Relaxed structures: Im-3m Nb(110) on P213 RhSi(110)

4 cells of Nb(110) on 1 of RhSi(110), with [1-10] along [001]; the film is strained by +0.4% and +0.4% in the plane and −0.6% along its normal. The learned potential PET-MAD placed the film on the substrate, for up to three pairs of terminations. DFT then relaxed up to 6 Å on each side of the interface, with the rest of the substrate held and the rest of the film rigid, and the same atoms of each slab alone.

The slab of P213 RhSi(110) alone (16 Rh and 16 Si atoms), relaxed in r2SCAN+rVV10:
32
Lattice="4.6776 0 0 0 6.6151 0 0 0 25.6" pbc="T T F"
Si 2.807 6.529 6.57
Rh 0.487 5.916 7.097
Si 1.812 3.903 7.182
Rh 4.106 3.37 7.784
Rh 1.847 1.649 7.967
Si 4.237 1.096 8.504
Rh 2.77 5.67 8.789
Si 0.398 4.977 9.308
Si 2.746 3.285 9.725
Si 1.883 0.624 10.338
Rh 0.469 2.641 10.346
Rh 4.216 6.609 10.995
Rh 1.875 4.952 11.368
Rh 2.792 2.294 11.972
Si 4.247 4.352 11.972
Si 0.43 1.654 12.581
Si 2.769 0 13.017
Si 1.908 3.916 13.626
Rh 0.453 5.975 13.626
Rh 4.211 3.323 14.244
Rh 1.868 1.663 14.614
Si 4.216 1.032 15.265
Rh 2.803 5.631 15.266
Si 0.407 4.985 15.894
Si 2.752 3.295 16.319
Rh 0.434 2.593 16.819
Si 1.907 0.539 17.114
Rh 4.194 6.609 17.642
Rh 1.769 4.879 17.832
Rh 2.818 2.336 18.514
Si 4.155 4.373 18.504
Si 0.471 1.751 19.049

The strained slab of Im-3m Nb(110) alone (20 Nb atoms), relaxed in r2SCAN+rVV10:
20
Lattice="4.6776 0 0 0 6.6151 0 0 0 22.4" pbc="T T F"
Nb 2.583 1.1 6.655
Nb 0.244 2.754 6.655
Nb 2.583 4.408 6.655
Nb 0.244 6.062 6.655
Nb 0.243 1.104 8.868
Nb 2.582 2.758 8.868
Nb 0.243 4.412 8.868
Nb 2.582 6.066 8.868
Nb 2.583 1.106 11.198
Nb 0.244 2.76 11.198
Nb 2.583 4.414 11.198
Nb 0.244 6.067 11.198
Nb 0.244 1.104 13.532
Nb 2.583 2.757 13.532
Nb 0.244 4.411 13.532
Nb 2.583 6.065 13.532
Nb 2.583 1.099 15.745
Nb 0.244 2.753 15.745
Nb 2.583 4.407 15.745
Nb 0.244 6.06 15.745
